Relaxed point defects in MnC4O5N (C2/c)

Each is one defect in a periodic cell, named by the atoms that it adds and removes. Nearby atoms may have rearranged, and its site needn't be the most stable one. Unless it was free, the lattice is the bulk crystal's, which may come from another functional.

One O vacancy (C32Mn8N8O39), relaxed in r2SCAN+rVV10:
87
Lattice="2.8124 6.4633 -8.7113 5.6248 0 -17.4226 -11.3699 0 -0.0654" pbc="T T T"
N -3.634 5.759 -24.016
O -0.761 4.297 -23.037
C 2.538 4.994 -22.557
O 5.559 3.973 -21.947
O 2.85 5.61 -21.641
C 5.842 4.612 -21.035
O -2.251 5.289 -20.601
C -3.325 5.451 -20.25
C 2.417 2.234 -20.203
N 0.669 4.123 -19.662
O 0.652 5.278 -19.69
Mn 0.675 2.448 -19.632
Mn 6.3 5.668 -19.63
O -5.016 2.034 -19.508
C 4.552 5.527 -19.054
C -1.065 2.274 -19.048
O -2.137 2.143 -18.683
O 3.475 5.428 -18.694
C 1.148 1.462 -18.179
C -4.619 4.725 -18.206
O -1.513 5.563 -17.67
O 4.131 2.585 -17.601
O -4.33 4.161 -17.25
O 1.45 0.866 -17.246
C 4.441 1.989 -16.672
C -1.224 4.973 -16.729
O -3.631 1.253 -16.258
O 2.052 4.342 -16.206
C -4.706 1.137 -15.895
C 0.982 4.187 -15.845
Mn -6.447 0.974 -15.307
O -0.764 1.158 -15.275
N -0.763 2.313 -15.275
Mn -0.762 3.988 -15.275
N -6.446 5.546 -15.306
C 3.181 1.138 -14.655
C -2.506 4.189 -14.704
O 2.106 1.254 -14.294
O -3.575 4.345 -14.342
C -5.966 1.992 -13.879
C -0.299 4.972 -13.82
O -2.978 0.867 -13.304
O 2.807 4.161 -13.297
O -5.657 2.59 -12.951
O -0.009 5.561 -12.879
C -2.675 1.463 -12.371
C 3.095 4.725 -12.341
O 0.611 2.14 -11.867
O -5 5.429 -11.854
C -0.461 2.272 -11.502
C -6.076 5.528 -11.493
N 3.491 0.879 -10.99
O 3.492 2.033 -11.042
Mn -2.201 2.448 -10.918
N -2.194 4.124 -10.891
O -2.176 5.278 -10.865
Mn -7.824 5.668 -10.917
C -3.943 2.236 -10.348
C 1.8 5.45 -10.297
O -5.015 2.069 -9.996
O 0.727 5.288 -9.947
C -1.72 1.448 -9.482
C -7.366 4.612 -9.512
O 1.37 2.265 -8.94
O -4.37 5.607 -8.909
O -1.412 0.851 -8.551
O -7.083 3.974 -8.6
C 1.668 1.757 -7.956
C -4.058 4.992 -7.992
O -6.415 0.934 -7.518
O -0.759 4.293 -7.51
C -7.486 0.797 -7.163
C -1.832 4.16 -7.149
Mn -9.259 0.66 -6.596
O -3.574 1.149 -6.559
N -3.573 2.305 -6.561
Mn -3.573 3.981 -6.562
O -9.258 4.602 -6.592
C 0.339 0.796 -5.963
C -5.313 4.162 -5.976
O -0.732 0.932 -5.608
C -8.815 1.758 -5.172
O -5.74 0.85 -4.576
O -8.518 2.266 -4.188
C -5.431 1.447 -3.645
O -2.136 2.066 -3.133
N -10.641 0.879 -2.135

Cr in place of one Mn atom (C24CrMn5N6O30, charge -1), loosely relaxed in r2SCAN+rVV10:
66
Lattice="-2.8725 3.2317 -8.744 2.8124 -6.4633 -8.7113 -5.685 -9.695 -0.0327" pbc="T T T"
C -4.677 -11.934 -15.891
O -0.757 -5.425 -15.281
N -0.756 -4.226 -15.284
Cr -0.756 -2.536 -15.285
C -2.506 -8.726 -14.716
O -3.583 -8.558 -14.353
C -5.939 -11.268 -13.838
O -2.973 -5.573 -13.324
O -5.612 -10.661 -12.889
O -0.016 -7.348 -12.879
C -2.624 -11.498 -12.359
C -2.637 -4.963 -12.403
O -5.046 -7.572 -11.893
O 0.683 -4.342 -11.877
C -6.122 -7.42 -11.514
C -0.398 -4.183 -11.529
N -2.212 -8.785 -10.952
O -2.211 -7.612 -10.959
Mn -2.147 -3.982 -10.957
N -2.147 -2.303 -10.966
O -2.162 -1.131 -10.97
Mn -2.191 -10.461 -10.93
C -3.883 -4.164 -10.381
C -3.93 -10.673 -10.35
O -5.001 -10.818 -9.964
O -4.966 -4.31 -10.021
O 0.683 -7.573 -9.945
C -1.709 -11.436 -9.475
C -7.371 -8.239 -9.486
C -1.7 -5.005 -9.524
O -4.333 -0.876 -8.956
O -4.353 -7.293 -8.932
O 1.308 -4.138 -8.938
O -7.044 -8.872 -8.579
O -1.442 -5.643 -8.596
O -1.391 -12.018 -8.53
C -4.059 -7.904 -7.996
C 1.629 -4.771 -8.004
C -4.033 -1.465 -8.008
O -0.773 -8.616 -7.544
O -6.403 -5.238 -7.527
O -0.745 -2.094 -7.482
C -1.846 -8.738 -7.155
C -1.824 -2.26 -7.126
N -3.581 -10.598 -6.553
Mn -3.585 -8.916 -6.567
O -3.563 -5.316 -6.567
N -3.57 -4.145 -6.567
Mn -3.57 -2.467 -6.565
O -3.577 -11.768 -6.548
C -5.324 -8.748 -5.975
C 0.356 -5.473 -5.962
O -6.4 -8.635 -5.593
O -0.729 -5.246 -5.61
C -3.115 -7.916 -5.13
C -3.12 -1.467 -5.122
O -5.685 -5.67 -4.578
O -0.095 -2.28 -4.549
O -2.821 -7.314 -4.187
C 0.217 -1.709 -3.593
O -2.171 -4.314 -3.124
C -3.257 -4.176 -2.775
Mn -4.977 -10.449 -2.169
N -4.963 -8.77 -2.152
O -4.951 -7.599 -2.15
C -1.042 -0.947 -1.563

Cr in place of one Mn atom (C24CrMn5N6O30, atomic moments summing to 0.6 μB), loosely relaxed in r2SCAN+rVV10:
66
Lattice="-2.8725 3.2317 -8.744 2.8124 -6.4633 -8.7113 -5.685 -9.695 -0.0327" pbc="T T T"
C -4.646 -11.784 -15.902
O -0.764 -5.097 -15.268
N -0.765 -3.919 -15.28
Cr -0.765 -2.22 -15.282
C -2.503 -8.735 -14.688
O -3.585 -8.621 -14.315
C -5.894 -11.212 -13.644
O -2.992 -5.612 -13.34
O 0.004 -7.297 -12.891
O -5.563 -10.739 -12.645
C -2.689 -5.009 -12.402
C -2.595 -11.489 -12.329
O 0.58 -4.36 -12.007
O -5.036 -7.622 -11.888
C -0.48 -4.22 -11.588
C -6.112 -7.459 -11.52
O -2.192 -7.628 -10.955
Mn -2.203 -4.024 -10.956
Mn -2.134 -10.476 -10.896
N -2.17 -8.799 -10.928
N -2.186 -2.345 -10.913
O -2.176 -1.173 -10.882
C -3.943 -4.206 -10.377
C -3.852 -10.693 -10.259
O 0.685 -7.573 -9.958
O -5.024 -4.348 -10.013
O -4.908 -10.852 -9.834
C -1.635 -11.468 -9.462
C -7.392 -8.263 -9.502
C -1.737 -5.042 -9.53
O 1.223 -4.236 -9.197
O -4.357 -7.332 -8.936
O -4.326 -0.769 -8.903
O -7.093 -8.885 -8.575
O -1.45 -5.656 -8.594
O -1.327 -12.074 -8.526
C 1.552 -4.73 -8.209
C -4.049 -7.95 -8.01
C -4.032 -1.396 -7.978
O -0.752 -8.601 -7.529
O -6.365 -5.291 -7.543
O -0.744 -2.167 -7.489
C -1.828 -8.759 -7.159
C -1.829 -2.275 -7.129
O -3.554 -11.819 -6.562
N -3.558 -10.645 -6.57
Mn -3.572 -8.965 -6.585
O -3.576 -5.288 -6.575
N -3.577 -4.117 -6.571
Mn -3.574 -2.434 -6.558
C -5.315 -8.79 -6.002
C 0.304 -5.314 -5.945
O -6.396 -8.652 -5.639
O -0.789 -5.283 -5.59
C -3.112 -7.955 -5.148
C -3.106 -1.435 -5.121
O -5.69 -5.636 -4.556
O -0.066 -2.355 -4.559
O -2.82 -7.341 -4.214
C 0.233 -1.764 -3.611
O -2.121 -4.312 -3.122
C -3.205 -4.179 -2.765
Mn -4.978 -10.48 -2.193
N -4.97 -8.801 -2.218
O -4.964 -7.63 -2.232
C -1.044 -0.97 -1.603

F in place of one O atom (C24FMn6N6O29, charge +1), loosely relaxed in r2SCAN+rVV10:
66
Lattice="-2.8725 3.2317 -8.744 2.8124 -6.4633 -8.7113 -5.685 -9.695 -0.0327" pbc="T T T"
C -4.713 -11.972 -15.897
O -0.76 -5.306 -15.266
N -0.766 -4.134 -15.272
Mn -0.768 -2.457 -15.283
C -2.498 -8.776 -14.712
O -3.579 -8.595 -14.366
C -5.966 -11.181 -13.857
O -3.015 -5.527 -13.337
O -5.653 -10.591 -12.914
C -2.62 -11.468 -12.356
C -2.668 -4.957 -12.389
O -5.04 -7.57 -11.896
O 0.651 -4.355 -11.888
C -6.12 -7.426 -11.525
C -0.426 -4.201 -11.519
N -2.181 -8.78 -10.956
O -2.189 -7.608 -10.982
Mn -2.173 -10.457 -10.918
Mn -2.167 -3.999 -10.939
N -2.151 -2.32 -10.916
O -2.158 -1.15 -10.907
C -3.918 -10.655 -10.355
C -3.901 -4.182 -10.348
O -4.995 -10.797 -9.979
O 0.688 -7.6 -9.95
O -4.982 -4.338 -9.988
C -1.727 -11.456 -9.467
C -7.368 -8.225 -9.5
C -1.701 -5.018 -9.509
O -4.33 -7.323 -8.974
O 1.311 -4.085 -8.914
O -4.359 -0.877 -8.911
O -7.027 -8.808 -8.56
O -1.418 -5.649 -8.581
O -1.456 -12.057 -8.516
C -4.04 -7.916 -8.043
C 1.618 -4.692 -7.98
C -4.043 -1.507 -7.995
O -6.442 -5.389 -7.551
O -0.752 -8.394 -7.495
O -0.742 -2.135 -7.471
C -1.812 -8.59 -7.139
C -1.825 -2.314 -7.132
N -3.567 -10.557 -6.556
Mn -3.575 -8.959 -6.578
O -3.573 -5.38 -6.569
N -3.571 -4.204 -6.57
Mn -3.568 -2.528 -6.565
F -3.565 -11.863 -6.535
C -5.332 -8.591 -6.002
C 0.366 -5.511 -5.947
O -6.393 -8.394 -5.65
O -0.718 -5.393 -5.582
C -3.112 -7.931 -5.1
C -3.092 -1.526 -5.127
O -5.708 -5.623 -4.582
O -0.016 -2.366 -4.574
O -2.833 -7.35 -4.158
O -2.78 -0.912 -4.199
C 0.251 -1.773 -3.618
O -2.154 -4.343 -3.118
C -3.234 -4.189 -2.758
Mn -4.983 -10.472 -2.197
N -4.993 -8.794 -2.196
O -4.986 -7.622 -2.188
C -1.047 -0.983 -1.603

F in place of one O atom (C24FMn6N6O29, charge -1), loosely relaxed in r2SCAN+rVV10:
66
Lattice="-2.8725 3.2317 -8.744 2.8124 -6.4633 -8.7113 -5.685 -9.695 -0.0327" pbc="T T T"
C -4.744 -11.679 -15.818
O -0.756 -5.218 -15.306
N -0.741 -4.027 -15.261
Mn -0.783 -2.364 -15.344
C -2.478 -8.602 -14.745
O -3.541 -8.395 -14.367
F -6.137 -9.614 -13.905
C -5.947 -11.021 -13.765
O -3.012 -5.513 -13.346
O -0.029 -7.283 -12.893
O -5.504 -11.355 -12.702
C -2.598 -11.593 -12.363
C -2.677 -4.939 -12.4
O -5.063 -7.593 -11.91
O 0.627 -4.534 -11.891
C -6.139 -7.437 -11.54
C -0.43 -4.278 -11.528
Mn -2.197 -10.478 -10.968
N -2.246 -8.807 -11.019
O -2.255 -7.632 -11.024
N -2.108 -2.321 -10.964
O -2.112 -1.15 -10.991
Mn -2.164 -3.995 -10.941
C -3.936 -10.687 -10.362
C -3.903 -4.096 -10.361
O -4.99 -4.177 -9.992
O -4.987 -10.812 -9.925
O 0.678 -7.516 -9.949
C -1.708 -11.389 -9.48
C -7.386 -8.244 -9.515
C -1.74 -5.045 -9.516
O -4.42 -7.137 -8.977
O 1.254 -4.196 -9.048
O -4.282 -0.764 -8.991
O -7.058 -8.875 -8.604
O -1.492 -5.698 -8.595
O -1.375 -11.921 -8.511
C 1.601 -4.732 -8.067
C -4.088 -7.728 -8.042
C -3.992 -1.368 -8.049
O -0.74 -8.644 -7.587
O -0.715 -2.128 -7.517
O -6.461 -4.954 -7.389
C -1.83 -8.768 -7.26
C -1.799 -2.236 -7.157
N -3.637 -10.491 -6.991
Mn -3.61 -8.922 -6.736
N -3.562 -4.05 -6.575
Mn -3.553 -2.376 -6.606
O -3.551 -5.222 -6.542
C -5.35 -8.863 -6.072
C 0.413 -5.251 -5.996
O -6.407 -8.777 -5.642
O -0.666 -5.012 -5.637
C -3.149 -7.927 -5.229
C -3.107 -1.393 -5.15
O -0.205 -2.185 -4.584
O -5.6 -5.827 -4.55
O -2.843 -7.483 -4.209
C 0.161 -1.661 -3.625
O -2.175 -4.346 -3.133
C -3.265 -4.192 -2.8
Mn -4.989 -10.44 -2.184
N -4.946 -8.77 -2.123
O -4.925 -7.6 -2.082
C -1.044 -0.91 -1.57

F in place of one O atom (C24FMn6N6O29, charge -3), loosely relaxed in r2SCAN+rVV10:
66
Lattice="-2.8725 3.2317 -8.744 2.8124 -6.4633 -8.7113 -5.685 -9.695 -0.0327" pbc="T T T"
C -4.747 -11.799 -15.84
O -0.868 -5.238 -15.315
N -0.84 -4.051 -15.34
Mn -0.769 -2.389 -15.254
C -2.475 -8.798 -14.666
O -3.538 -8.866 -14.237
C -5.996 -11.231 -13.796
O -2.923 -11.938 -13.33
O -2.985 -5.617 -13.263
O -5.698 -10.701 -12.794
O -0.197 -7.249 -12.76
C -2.625 -11.377 -12.364
C -2.674 -4.98 -12.35
O 0.578 -4.16 -11.97
O -4.89 -7.524 -11.786
C -5.995 -7.373 -11.501
C -0.484 -4.075 -11.543
Mn -2.149 -10.456 -10.884
Mn -2.217 -3.967 -10.917
N -2.22 -2.275 -10.872
O -2.192 -1.094 -10.829
N -2.175 -8.768 -10.723
O -2.182 -7.593 -10.627
C -3.96 -4.222 -10.397
C -3.879 -10.68 -10.281
O -5.05 -4.45 -10.103
O 0.823 -7.758 -10.007
O -4.96 -10.841 -9.925
C -1.61 -11.58 -9.568
C -7.287 -8.148 -9.514
C -1.729 -4.975 -9.492
O 1.367 -4.889 -9.244
O -4.323 -0.814 -8.966
O -1.227 -12.283 -8.736
O -7.01 -8.735 -8.557
O -4.296 -7.116 -8.598
O -1.434 -5.589 -8.561
C 1.654 -4.565 -8.122
C -4.036 -1.353 -7.985
F -4.026 -12.864 -7.937
C -4.063 -7.766 -7.644
O -6.473 -5.135 -7.477
O -0.911 -9.575 -7.383
O -0.726 -1.791 -7.399
C -1.799 -2.012 -7.055
C -1.989 -9.854 -6.902
N -3.481 -4 -6.56
O -3.536 -5.172 -6.541
Mn -3.542 -2.315 -6.532
N -2.91 -10.562 -6.432
Mn -3.782 -8.877 -6.318
C 0.389 -5.241 -6.054
C -5.467 -9.009 -5.773
O -0.699 -4.973 -5.756
O -6.599 -8.939 -5.461
C -3.253 -7.652 -5.191
C -3.199 -1.338 -5.049
O 0.113 -2.43 -4.575
O -2.843 -6.943 -4.344
C 0.399 -1.793 -3.655
O -2.154 -4.129 -3.177
C -3.236 -4.058 -2.79
O -5.016 -7.611 -2.52
N -4.975 -8.777 -2.392
Mn -4.881 -10.455 -2.255
C -0.93 -1.037 -1.66

F in place of one O atom (C24FMn6N6O29, atomic moments summing to 0.8 μB), loosely relaxed in r2SCAN+rVV10:
66
Lattice="-2.8725 3.2317 -8.744 2.8124 -6.4633 -8.7113 -5.685 -9.695 -0.0327" pbc="T T T"
C -4.678 -11.884 -15.874
Mn -0.736 -2.396 -15.273
O -0.659 -5.242 -15.203
N -0.691 -4.07 -15.238
C -2.548 -8.782 -14.677
O -3.627 -8.703 -14.293
C -5.978 -11.094 -13.854
O -2.962 -12.058 -13.297
O -2.973 -5.598 -13.332
O -5.695 -10.505 -12.901
O -0.068 -7.313 -12.867
C -2.656 -11.464 -12.354
C -2.655 -4.996 -12.397
O -5.051 -7.571 -11.892
O 0.64 -4.341 -11.927
C -6.138 -7.438 -11.542
C -0.435 -4.194 -11.547
Mn -2.174 -3.998 -10.96
Mn -2.179 -10.488 -10.902
N -2.185 -8.809 -10.885
O -2.21 -7.636 -10.876
N -2.166 -2.322 -10.912
O -2.171 -1.152 -10.863
C -3.916 -4.181 -10.389
C -3.92 -10.672 -10.326
O -5.003 -10.806 -9.967
O 0.663 -7.525 -9.962
O -5.003 -4.319 -10.042
C -1.714 -11.524 -9.481
C -7.386 -8.213 -9.498
C -1.7 -4.988 -9.517
O -4.402 -7.189 -8.872
O 1.346 -4.02 -8.901
O -4.418 -0.79 -8.897
O -1.413 -12.163 -8.567
O -7.063 -8.803 -8.557
O -1.396 -5.581 -8.572
C -4.006 -7.813 -7.987
C 1.656 -4.625 -7.966
C -4.11 -1.412 -7.972
O -0.562 -8.359 -7.542
O -6.411 -5.283 -7.528
O -0.813 -2.09 -7.545
C -1.634 -8.612 -7.23
C -1.883 -2.228 -7.152
N -3.189 -10.617 -6.694
Mn -3.399 -8.918 -6.669
O -3.566 -5.285 -6.558
N -3.586 -4.112 -6.562
Mn -3.616 -2.435 -6.554
F -3.943 -11.714 -6.338
C -5.123 -9.056 -6.077
C 0.389 -5.481 -5.965
O -6.201 -9.099 -5.681
O -0.699 -5.372 -5.613
C -3.091 -7.852 -5.233
C -3.165 -1.444 -5.105
O -0.213 -2.477 -4.443
O -2.889 -7.26 -4.263
C 0.158 -1.833 -3.559
O -2.169 -4.386 -3.118
C -3.249 -4.226 -2.761
N -5.001 -8.797 -2.256
O -5.012 -7.625 -2.272
Mn -5.003 -10.474 -2.202
C -1.061 -0.936 -1.596

F in place of one O atom (C24FMn6N6O29, charge +1), loosely relaxed in HSE06:
66
Lattice="-2.8725 3.2317 -8.744 2.8124 -6.4633 -8.7113 -5.685 -9.695 -0.0327" pbc="T T T"
C -4.715 -11.977 -15.9
O -0.757 -5.246 -15.274
N -0.76 -4.081 -15.278
Mn -0.765 -2.421 -15.283
C -2.495 -8.791 -14.708
O -3.571 -8.638 -14.361
C -5.964 -11.108 -13.887
O -3.02 -5.599 -13.298
O -5.648 -10.524 -12.951
C -2.668 -5.032 -12.361
C -2.616 -11.536 -12.324
O -5.055 -7.535 -11.901
O 0.643 -4.325 -11.895
C -6.13 -7.421 -11.529
C -0.43 -4.197 -11.527
O -2.194 -7.669 -10.974
Mn -2.174 -10.494 -10.914
N -2.186 -8.833 -10.949
Mn -2.167 -4.036 -10.94
N -2.156 -2.374 -10.917
O -2.163 -1.212 -10.903
C -3.917 -10.648 -10.354
C -3.897 -4.175 -10.345
O -4.989 -10.765 -9.978
O 0.691 -7.568 -9.952
O -4.973 -4.305 -9.982
C -1.728 -11.515 -9.489
C -7.375 -8.288 -9.525
C -1.703 -5.077 -9.536
O -4.34 -7.27 -8.957
O 1.314 -4.039 -8.888
O -4.362 -0.831 -8.881
O -7.029 -8.854 -8.587
O -1.415 -5.692 -8.609
O -1.452 -12.103 -8.541
C -4.044 -7.844 -8.027
C 1.626 -4.631 -7.957
C -4.041 -1.447 -7.969
O -6.448 -5.424 -7.551
O -0.744 -8.434 -7.505
O -0.747 -2.166 -7.473
C -1.799 -8.607 -7.148
C -1.826 -2.322 -7.135
N -3.564 -10.496 -6.553
Mn -3.572 -8.92 -6.573
O -3.568 -5.323 -6.579
N -3.567 -4.154 -6.576
Mn -3.567 -2.495 -6.568
F -3.562 -11.792 -6.537
C -5.342 -8.612 -5.989
C 0.375 -5.516 -5.944
O -6.399 -8.44 -5.638
O -0.703 -5.426 -5.579
C -3.096 -1.454 -5.16
C -3.106 -7.842 -5.116
O -5.707 -5.687 -4.542
O -0.021 -2.436 -4.537
O -2.823 -7.264 -4.184
O -2.78 -0.844 -4.241
C 0.25 -1.849 -3.589
O -2.164 -4.301 -3.121
C -3.238 -4.174 -2.761
Mn -4.986 -10.511 -2.199
N -4.995 -8.85 -2.191
O -4.986 -7.686 -2.18
C -1.048 -0.978 -1.601

F in place of one O atom (C24FMn6N6O29, atomic moments summing to 0.8 μB), loosely relaxed in HSE06:
66
Lattice="-2.8725 3.2317 -8.744 2.8124 -6.4633 -8.7113 -5.685 -9.695 -0.0327" pbc="T T T"
C -4.683 -11.884 -15.876
Mn -0.733 -2.358 -15.262
O -0.636 -5.18 -15.18
N -0.684 -4.017 -15.228
C -2.538 -8.776 -14.679
O -3.613 -8.725 -14.301
C -5.994 -11.021 -13.875
O -2.97 -5.692 -13.29
O -5.715 -10.438 -12.927
O -0.051 -7.256 -12.898
C -2.652 -5.088 -12.368
C -2.663 -11.543 -12.326
O -5.061 -7.544 -11.902
O 0.63 -4.322 -11.935
C -0.439 -4.2 -11.556
C -6.141 -7.44 -11.549
Mn -2.176 -4.048 -10.96
Mn -2.19 -10.527 -10.906
N -2.19 -8.867 -10.878
O -2.211 -7.702 -10.86
N -2.167 -2.389 -10.915
O -2.172 -1.227 -10.85
C -3.917 -4.186 -10.392
C -3.926 -10.662 -10.317
O -5.003 -10.761 -9.955
O 0.672 -7.475 -9.962
O -4.998 -4.291 -10.043
C -1.73 -11.58 -9.502
C -7.395 -8.28 -9.529
C -1.701 -5.053 -9.536
O -4.412 -7.145 -8.855
O 1.338 -3.982 -8.872
O -4.411 -0.732 -8.871
O -1.424 -12.199 -8.586
O -7.073 -8.851 -8.587
O -1.393 -5.622 -8.588
C -4.016 -7.749 -7.966
C -4.097 -1.341 -7.95
C 1.651 -4.572 -7.939
O -0.569 -8.392 -7.535
O -6.42 -5.303 -7.526
O -0.81 -2.131 -7.547
C -1.646 -8.593 -7.229
C -1.877 -2.234 -7.159
N -3.197 -10.545 -6.703
Mn -3.408 -8.864 -6.664
O -3.557 -5.215 -6.569
N -3.578 -4.05 -6.571
Mn -3.611 -2.391 -6.558
F -3.891 -11.665 -6.375
C -5.133 -9.027 -6.068
C 0.388 -5.493 -5.962
O -6.201 -9.086 -5.672
O -0.694 -5.412 -5.609
C -3.098 -7.781 -5.249
C -3.154 -1.376 -5.131
O -5.783 -5.664 -4.554
O -0.183 -2.539 -4.435
O -2.873 -7.199 -4.288
C 0.174 -1.905 -3.549
O -2.186 -4.367 -3.117
C -3.261 -4.23 -2.761
N -5.001 -8.858 -2.257
O -5.008 -7.694 -2.27
Mn -5.005 -10.519 -2.215
C -1.058 -0.929 -1.603

F in place of one O atom (C24FMn6N6O29, charge -1), loosely relaxed in HSE06:
66
Lattice="-2.8725 3.2317 -8.744 2.8124 -6.4633 -8.7113 -5.685 -9.695 -0.0327" pbc="T T T"
C -4.732 -11.726 -15.83
O -0.752 -5.157 -15.371
Mn -0.775 -2.327 -15.35
N -0.749 -3.974 -15.319
C -2.499 -8.637 -14.739
O -3.564 -8.482 -14.367
F -6.217 -9.556 -13.941
C -5.959 -10.927 -13.818
O -2.975 -5.589 -13.322
O -0.079 -7.182 -12.934
O -5.475 -11.242 -12.769
C -2.636 -5.017 -12.386
C -2.601 -11.678 -12.33
O -5.086 -7.544 -11.942
O 0.675 -4.45 -11.885
C -6.155 -7.436 -11.563
C -0.389 -4.243 -11.539
Mn -2.208 -10.532 -10.969
N -2.253 -8.873 -11.013
O -2.269 -7.705 -11.006
Mn -2.133 -4.026 -10.965
N -2.106 -2.363 -10.991
O -2.13 -1.202 -11.015
C -3.952 -10.682 -10.373
C -3.863 -4.094 -10.371
O -5.006 -10.764 -9.952
O -4.94 -4.15 -9.991
O 0.68 -7.478 -9.928
C -1.712 -5.078 -9.552
C -1.733 -11.467 -9.501
C -7.388 -8.317 -9.545
O 1.288 -4.04 -8.973
O -4.297 -0.754 -8.971
O -4.441 -7.069 -8.944
O -7.052 -8.932 -8.637
O -1.465 -5.702 -8.62
O -1.401 -11.991 -8.537
C -4.094 -7.65 -8.018
C 1.624 -4.598 -8.011
C -4.005 -1.331 -8.023
O -0.749 -8.665 -7.6
O -0.731 -2.147 -7.485
O -6.444 -5.05 -7.388
C -1.834 -8.741 -7.271
C -1.812 -2.231 -7.135
N -3.629 -10.399 -7.019
Mn -3.604 -8.852 -6.737
Mn -3.568 -2.344 -6.592
O -3.541 -5.167 -6.487
N -3.557 -4.003 -6.537
C -5.329 -8.85 -6.065
C 0.415 -5.326 -5.982
O -6.383 -8.823 -5.639
O -0.655 -5.162 -5.589
C -3.123 -7.859 -5.24
C -3.147 -1.301 -5.178
O -5.603 -5.907 -4.511
O -0.291 -2.28 -4.503
O -2.797 -7.42 -4.233
C 0.119 -1.749 -3.576
O -2.194 -4.318 -3.139
C -3.279 -4.2 -2.802
Mn -4.997 -10.485 -2.18
N -4.929 -8.83 -2.111
O -4.878 -7.668 -2.056
C -1.047 -0.902 -1.549

F in place of one O atom (C24FMn6N6O29, charge -2, atomic moments summing to 0.9 μB), loosely relaxed in HSE06:
66
Lattice="-2.8725 3.2317 -8.744 2.8124 -6.4633 -8.7113 -5.685 -9.695 -0.0327" pbc="T T T"
C -4.757 -11.836 -15.826
O -0.867 -5.173 -15.348
N -0.842 -3.996 -15.324
Mn -0.768 -2.345 -15.198
C -2.465 -8.866 -14.721
O -3.534 -8.889 -14.326
C -5.989 -11.11 -13.805
O -2.936 -12 -13.304
O -2.954 -5.665 -13.276
O -0.148 -7.263 -12.852
O -5.673 -10.556 -12.833
C -2.636 -5.061 -12.357
C -2.632 -11.457 -12.343
O -4.985 -7.491 -11.795
O 0.637 -4.057 -11.844
C -6.07 -7.375 -11.461
C -0.443 -4.064 -11.488
N -2.228 -2.375 -10.955
O -2.217 -1.21 -11.005
Mn -2.159 -10.497 -10.885
Mn -2.201 -4.034 -10.934
N -2.217 -8.84 -10.788
O -2.249 -7.677 -10.734
C -3.935 -4.271 -10.391
C -3.88 -10.709 -10.261
O -5.013 -4.466 -10.072
O 0.735 -7.651 -9.963
O -4.953 -10.831 -9.896
C -1.569 -11.601 -9.575
C -7.377 -8.307 -9.516
C -1.715 -5.096 -9.535
O 1.274 -4.657 -9.086
O -4.144 -0.926 -9.017
O -1.136 -12.249 -8.737
O -4.437 -7.253 -8.626
O -1.431 -5.731 -8.628
O -1.431 0.754 -8.565
C 1.671 -4.409 -7.983
C -3.934 -1.438 -8.014
F -3.82 -12.731 -7.782
C -4.306 -7.924 -7.682
O -0.502 -9.35 -7.618
O -6.496 -5.211 -7.495
O -0.704 -1.943 -7.397
C -1.532 -9.676 -7.126
C -1.771 -2.156 -7.059
O -3.468 -5.231 -6.667
N -2.556 -10.053 -6.636
N -3.471 -4.073 -6.606
Mn -3.521 -2.413 -6.549
Mn -4.013 -8.895 -6.227
C 0.381 -5.262 -6.006
C -5.675 -8.658 -5.722
O -0.705 -5.018 -5.713
O -6.789 -8.563 -5.407
C -3.174 -1.375 -5.111
C -3.41 -7.753 -5.022
O 0.049 -2.313 -4.576
O -2.949 -6.962 -4.3
C 0.322 -1.763 -3.607
O -2.178 -4.092 -3.191
C -3.253 -4.06 -2.808
O -5.025 -7.671 -2.269
Mn -4.948 -10.488 -2.182
N -4.992 -8.83 -2.204
C -1.006 -0.994 -1.588
